Relaxed structures from a DFT study of CHOH adsorbed on Ru(0001) precovered with 9.8 CO per nm²

They can include metastable forms and reference structures, such as a clean host or a free molecule. Learned potentials proposed many of the starting structures, and made any amorphous part.

A slab (C11H2O11Ru64), relaxed in rev-vdW-DF2 with the first 32 atoms held:
88
Lattice="10.8425 0 0 -5.4212 9.3898 0 0 0 22.5" pbc="T T F"
Ru 0 1.565 6
Ru 2.711 1.565 6
Ru 5.421 1.565 6
Ru 8.132 1.565 6
Ru -1.355 3.912 6
Ru 1.355 3.912 6
Ru 4.066 3.912 6
Ru 6.777 3.912 6
Ru -2.711 6.26 6
Ru 0 6.26 6
Ru 2.711 6.26 6
Ru 5.421 6.26 6
Ru -4.066 8.607 6
Ru -1.355 8.607 6
Ru 1.355 8.607 6
Ru 4.066 8.607 6
Ru 1.355 0.783 8.138
Ru 4.066 0.783 8.138
Ru 6.777 0.783 8.138
Ru 9.487 0.783 8.138
Ru 0 3.13 8.138
Ru 2.711 3.13 8.138
Ru 5.421 3.13 8.138
Ru 8.132 3.13 8.138
Ru -1.355 5.477 8.138
Ru 1.355 5.477 8.138
Ru 4.066 5.477 8.138
Ru 6.777 5.477 8.138
Ru -2.711 7.825 8.138
Ru 0 7.825 8.138
Ru 2.711 7.825 8.138
Ru 5.421 7.825 8.138
Ru 2.699 1.573 10.237
Ru 5.438 1.57 10.233
Ru -1.348 3.921 10.231
Ru 1.361 3.896 10.243
Ru 6.781 3.898 10.241
Ru 2.732 6.259 10.241
Ru 5.407 6.262 10.246
Ru -4.05 8.591 10.233
Ru 1.352 8.593 10.225
Ru 0.01 1.562 10.271
Ru 8.129 1.566 10.27
Ru 4.075 3.904 10.268
Ru -2.693 6.262 10.252
Ru -0.009 6.259 10.253
Ru -1.351 8.589 10.251
Ru 4.073 8.583 10.263
Ru 4.063 0.793 12.339
Ru 9.482 0.775 12.304
Ru 1.369 0.818 12.415
Ru 6.766 0.819 12.397
Ru 0.023 3.119 12.424
Ru 2.708 3.128 12.392
Ru 5.434 3.122 12.404
Ru 8.109 3.125 12.419
Ru -1.358 5.497 12.407
Ru 1.379 5.478 12.356
Ru 4.065 5.482 12.355
Ru 6.761 5.487 12.353
Ru -2.693 7.811 12.405
Ru -0.015 7.815 12.427
Ru 2.742 7.814 12.443
Ru 5.384 7.822 12.474
C 4.1 3.864 13.827
C 6.972 2.249 13.944
C -1.344 3.834 13.878
C -1.289 7.077 13.942
C -4.04 8.619 13.876
C 1.323 8.605 13.858
C 1.107 2.206 13.97
C 4.064 8.129 14.021
C 4.069 0.816 14.262
C 1.423 5.513 14.273
C 6.734 5.522 14.271
O 9.512 0.113 14.435
H 4.02 7.471 14.906
O 4.065 3.999 15.006
O 1.367 8.661 15.05
H 8.764 0.298 15.053
O 1.204 2.255 15.14
O 6.927 2.251 15.124
O -1.358 3.896 15.06
O -1.33 7.042 15.118
O -3.991 8.615 15.059
O 4.076 0.831 15.409
O 1.443 5.534 15.421
O 6.726 5.536 15.42

A slab (C11H2O11Ru64), relaxed in rev-vdW-DF2 with the first 32 atoms held:
88
Lattice="10.8425 0 0 -5.4212 9.3898 0 0 0 22.5" pbc="T T F"
Ru 0 1.565 6
Ru 2.711 1.565 6
Ru 5.421 1.565 6
Ru 8.132 1.565 6
Ru -1.355 3.912 6
Ru 1.355 3.912 6
Ru 4.066 3.912 6
Ru 6.777 3.912 6
Ru -2.711 6.26 6
Ru 0 6.26 6
Ru 2.711 6.26 6
Ru 5.421 6.26 6
Ru -4.066 8.607 6
Ru -1.355 8.607 6
Ru 1.355 8.607 6
Ru 4.066 8.607 6
Ru 1.355 0.783 8.138
Ru 4.066 0.783 8.138
Ru 6.777 0.783 8.138
Ru 9.487 0.783 8.138
Ru 0 3.13 8.138
Ru 2.711 3.13 8.138
Ru 5.421 3.13 8.138
Ru 8.132 3.13 8.138
Ru -1.355 5.477 8.138
Ru 1.355 5.477 8.138
Ru 4.066 5.477 8.138
Ru 6.777 5.477 8.138
Ru -2.711 7.825 8.138
Ru 0 7.825 8.138
Ru 2.711 7.825 8.138
Ru 5.421 7.825 8.138
Ru 2.717 1.566 10.245
Ru 8.14 1.564 10.227
Ru -1.353 3.921 10.239
Ru 1.371 3.93 10.225
Ru -2.695 6.247 10.239
Ru 2.713 6.237 10.238
Ru 0.006 6.253 10.238
Ru 5.43 6.261 10.235
Ru -1.335 8.601 10.226
Ru 1.347 8.613 10.239
Ru 5.431 1.54 10.265
Ru 0.015 1.552 10.259
Ru 4.056 3.921 10.272
Ru 6.793 3.918 10.271
Ru -4.07 8.616 10.266
Ru 4.089 8.611 10.25
Ru 5.434 3.116 12.297
Ru 2.725 7.825 12.34
Ru 1.345 0.765 12.359
Ru 6.789 0.765 12.374
Ru 9.509 0.782 12.431
Ru 0.037 3.132 12.352
Ru 8.158 3.163 12.416
Ru -1.357 5.468 12.385
Ru 1.397 5.47 12.411
Ru 4.061 5.494 12.409
Ru 6.816 5.483 12.431
Ru -2.705 7.846 12.36
Ru 0.017 7.867 12.422
Ru 5.438 7.855 12.398
Ru 4.101 0.829 12.459
Ru 2.777 3.133 12.49
C 10.745 0.048 13.913
C 8.139 1.622 13.861
C 2.681 4.718 13.948
C 5.445 6.061 13.894
C 0.03 6.3 13.855
C -0.055 9.301 13.928
C 3.71 2.132 14.032
C 7.953 4.594 13.958
C 0.088 3.125 14.268
C 2.73 7.833 14.263
C -2.723 7.908 14.273
O 4.888 2.845 14.448
H 3.161 1.77 14.918
O 8.036 1.591 15.044
O -0.04 6.247 15.036
O 5.451 0.015 15.108
O 0.072 0.058 15.081
H 5.435 2.289 15.053
O 8.036 4.625 15.132
O 2.7 4.761 15.127
O 5.411 6.186 15.068
O 0.096 3.118 15.417
O 2.731 7.843 15.41
O -2.733 7.94 15.422

A slab (C11H2O11Ru64), relaxed in rev-vdW-DF2 with the first 32 atoms held:
88
Lattice="10.8425 0 0 -5.4212 9.3898 0 0 0 22.5" pbc="T T F"
Ru 0 1.565 6
Ru 2.711 1.565 6
Ru 5.421 1.565 6
Ru 8.132 1.565 6
Ru -1.355 3.912 6
Ru 1.355 3.912 6
Ru 4.066 3.912 6
Ru 6.777 3.912 6
Ru -2.711 6.26 6
Ru 0 6.26 6
Ru 2.711 6.26 6
Ru 5.421 6.26 6
Ru -4.066 8.607 6
Ru -1.355 8.607 6
Ru 1.355 8.607 6
Ru 4.066 8.607 6
Ru 1.355 0.783 8.138
Ru 4.066 0.783 8.138
Ru 6.777 0.783 8.138
Ru 9.487 0.783 8.138
Ru 0 3.13 8.138
Ru 2.711 3.13 8.138
Ru 5.421 3.13 8.138
Ru 8.132 3.13 8.138
Ru -1.355 5.477 8.138
Ru 1.355 5.477 8.138
Ru 4.066 5.477 8.138
Ru 6.777 5.477 8.138
Ru -2.711 7.825 8.138
Ru 0 7.825 8.138
Ru 2.711 7.825 8.138
Ru 5.421 7.825 8.138
Ru 2.699 1.573 10.237
Ru 5.438 1.57 10.233
Ru -1.348 3.921 10.231
Ru 1.36 3.896 10.242
Ru 6.781 3.898 10.241
Ru 2.731 6.259 10.241
Ru 5.407 6.262 10.246
Ru -4.05 8.591 10.233
Ru 1.352 8.594 10.225
Ru 0.01 1.562 10.271
Ru 8.129 1.567 10.269
Ru 4.074 3.904 10.268
Ru -2.693 6.262 10.252
Ru -0.008 6.26 10.254
Ru -1.351 8.589 10.251
Ru 4.073 8.583 10.262
Ru 4.063 0.792 12.339
Ru 9.481 0.775 12.304
Ru 1.368 0.819 12.415
Ru 6.766 0.819 12.396
Ru 0.023 3.12 12.424
Ru 2.708 3.128 12.391
Ru 5.435 3.122 12.404
Ru 8.109 3.125 12.418
Ru -1.358 5.497 12.408
Ru 1.379 5.477 12.356
Ru 4.065 5.482 12.355
Ru 6.761 5.487 12.353
Ru -2.694 7.812 12.403
Ru -0.015 7.815 12.428
Ru 2.742 7.814 12.443
Ru 5.384 7.822 12.475
C 4.102 3.861 13.828
C 6.969 2.254 13.943
C -1.344 3.839 13.878
C -1.279 7.071 13.943
C -4.042 8.622 13.875
C 1.323 8.6 13.857
C 1.106 2.202 13.971
C 4.063 8.13 14.022
C 4.07 0.811 14.263
C 1.425 5.51 14.273
C 6.735 5.524 14.271
O 9.509 0.113 14.435
H 4.02 7.471 14.907
H 8.758 0.298 15.049
O 4.066 3.995 15.007
O 1.369 8.662 15.049
O 1.201 2.253 15.141
O 6.925 2.255 15.124
O -1.358 3.897 15.06
O -1.326 7.04 15.119
O -3.99 8.616 15.059
O 4.078 0.824 15.409
O 1.445 5.532 15.421
O 6.727 5.538 15.42

A slab (C11H2O11Ru64), relaxed in rev-vdW-DF2 with the first 32 atoms held:
88
Lattice="10.8425 0 0 -5.4212 9.3898 0 0 0 22.5" pbc="T T F"
Ru 0 1.565 6
Ru 2.711 1.565 6
Ru 5.421 1.565 6
Ru 8.132 1.565 6
Ru -1.355 3.912 6
Ru 1.355 3.912 6
Ru 4.066 3.912 6
Ru 6.777 3.912 6
Ru -2.711 6.26 6
Ru 0 6.26 6
Ru 2.711 6.26 6
Ru 5.421 6.26 6
Ru -4.066 8.607 6
Ru -1.355 8.607 6
Ru 1.355 8.607 6
Ru 4.066 8.607 6
Ru 1.355 0.783 8.138
Ru 4.066 0.783 8.138
Ru 6.777 0.783 8.138
Ru 9.487 0.783 8.138
Ru 0 3.13 8.138
Ru 2.711 3.13 8.138
Ru 5.421 3.13 8.138
Ru 8.132 3.13 8.138
Ru -1.355 5.477 8.138
Ru 1.355 5.477 8.138
Ru 4.066 5.477 8.138
Ru 6.777 5.477 8.138
Ru -2.711 7.825 8.138
Ru 0 7.825 8.138
Ru 2.711 7.825 8.138
Ru 5.421 7.825 8.138
Ru 2.704 1.572 10.235
Ru 5.442 1.571 10.236
Ru -1.349 3.921 10.23
Ru 1.361 3.899 10.242
Ru 6.781 3.895 10.241
Ru 2.733 6.26 10.245
Ru 5.409 6.261 10.243
Ru -4.051 8.594 10.224
Ru 1.35 8.591 10.234
Ru 0.013 1.564 10.266
Ru 8.132 1.564 10.276
Ru 4.074 3.904 10.268
Ru -2.694 6.259 10.253
Ru -0.009 6.263 10.254
Ru -1.347 8.588 10.251
Ru 4.073 8.584 10.263
Ru 4.072 0.792 12.339
Ru 9.499 0.775 12.305
Ru 1.372 0.819 12.399
Ru 6.769 0.817 12.412
Ru 0.026 3.123 12.423
Ru 2.704 3.123 12.395
Ru 5.43 3.127 12.398
Ru 8.11 3.122 12.418
Ru -1.352 5.498 12.41
Ru 1.376 5.485 12.357
Ru 4.067 5.481 12.354
Ru 6.756 5.478 12.354
Ru -2.69 7.815 12.428
Ru -0.011 7.812 12.403
Ru 5.388 7.814 12.441
Ru 2.747 7.823 12.474
C 4.069 3.856 13.828
C -1.338 3.841 13.877
C -1.449 7.054 13.945
C -4.007 8.614 13.856
C 1.36 8.616 13.876
C 1.12 2.223 13.953
C 6.986 2.232 13.96
C 4.074 8.126 14.021
C 4.066 0.809 14.263
C 1.399 5.517 14.274
C 6.701 5.516 14.271
O 9.468 0.108 14.437
H 4.123 7.467 14.905
O 4.055 3.993 15.007
O -4.074 8.655 15.048
H 10.215 0.291 15.055
O 1.182 2.232 15.132
O 6.905 2.274 15.132
O -1.358 3.895 15.059
O -1.384 7.032 15.12
O 1.281 8.617 15.058
O 4.057 0.822 15.41
O 1.403 5.529 15.423
O 6.675 5.539 15.419

A slab (C11H2O11Ru64), relaxed in rev-vdW-DF2 with the first 32 atoms held:
88
Lattice="10.8425 0 0 -5.4212 9.3898 0 0 0 22.5" pbc="T T F"
Ru 0 1.565 6
Ru 2.711 1.565 6
Ru 5.421 1.565 6
Ru 8.132 1.565 6
Ru -1.355 3.912 6
Ru 1.355 3.912 6
Ru 4.066 3.912 6
Ru 6.777 3.912 6
Ru -2.711 6.26 6
Ru 0 6.26 6
Ru 2.711 6.26 6
Ru 5.421 6.26 6
Ru -4.066 8.607 6
Ru -1.355 8.607 6
Ru 1.355 8.607 6
Ru 4.066 8.607 6
Ru 1.355 0.783 8.138
Ru 4.066 0.783 8.138
Ru 6.777 0.783 8.138
Ru 9.487 0.783 8.138
Ru 0 3.13 8.138
Ru 2.711 3.13 8.138
Ru 5.421 3.13 8.138
Ru 8.132 3.13 8.138
Ru -1.355 5.477 8.138
Ru 1.355 5.477 8.138
Ru 4.066 5.477 8.138
Ru 6.777 5.477 8.138
Ru -2.711 7.825 8.138
Ru 0 7.825 8.138
Ru 2.711 7.825 8.138
Ru 5.421 7.825 8.138
Ru 2.713 1.548 10.237
Ru 8.142 1.544 10.24
Ru 5.433 1.57 10.231
Ru -1.342 3.918 10.246
Ru 1.344 3.917 10.24
Ru -2.716 6.252 10.233
Ru 2.728 6.256 10.238
Ru -4.049 8.608 10.245
Ru 1.39 8.617 10.243
Ru 4.053 8.62 10.248
Ru 0.01 1.562 10.268
Ru 4.082 3.916 10.252
Ru 6.772 3.922 10.252
Ru 0.005 6.25 10.265
Ru 5.43 6.244 10.25
Ru -1.363 8.608 10.265
Ru 2.696 3.124 12.34
Ru 0.027 7.841 12.299
Ru 1.354 0.775 12.398
Ru 4.024 0.77 12.413
Ru 6.77 0.781 12.439
Ru 9.48 0.78 12.361
Ru -0.004 3.131 12.393
Ru 5.419 3.145 12.428
Ru 8.137 3.104 12.356
Ru 1.323 5.443 12.411
Ru -1.337 5.47 12.429
Ru 4.08 5.469 12.409
Ru 6.754 5.468 12.41
Ru -2.712 7.846 12.425
Ru 5.4 7.836 12.355
Ru 2.7 7.833 12.477
C 0.051 1.565 13.833
C 5.372 1.608 13.865
C 5.422 4.641 13.942
C 2.738 6.192 13.885
C -2.658 6.275 13.882
C 1.487 8.695 13.863
C -0.022 4.951 13.969
H 0.365 8.056 14.008
C -2.516 9.271 13.962
C 8.128 3.036 14.272
C 2.677 3.103 14.265
C 5.344 7.85 14.277
O -0.065 1.528 15.012
O 5.386 1.557 15.062
O 5.43 4.678 15.119
O -0.006 4.84 15.139
O 2.725 6.159 15.067
O -2.716 6.26 15.063
O 1.829 8.913 15.14
O -2.595 9.317 15.135
O 8.118 3.005 15.421
O 2.669 3.089 15.412
O 5.329 7.849 15.424
H 6.616 0.159 15.563
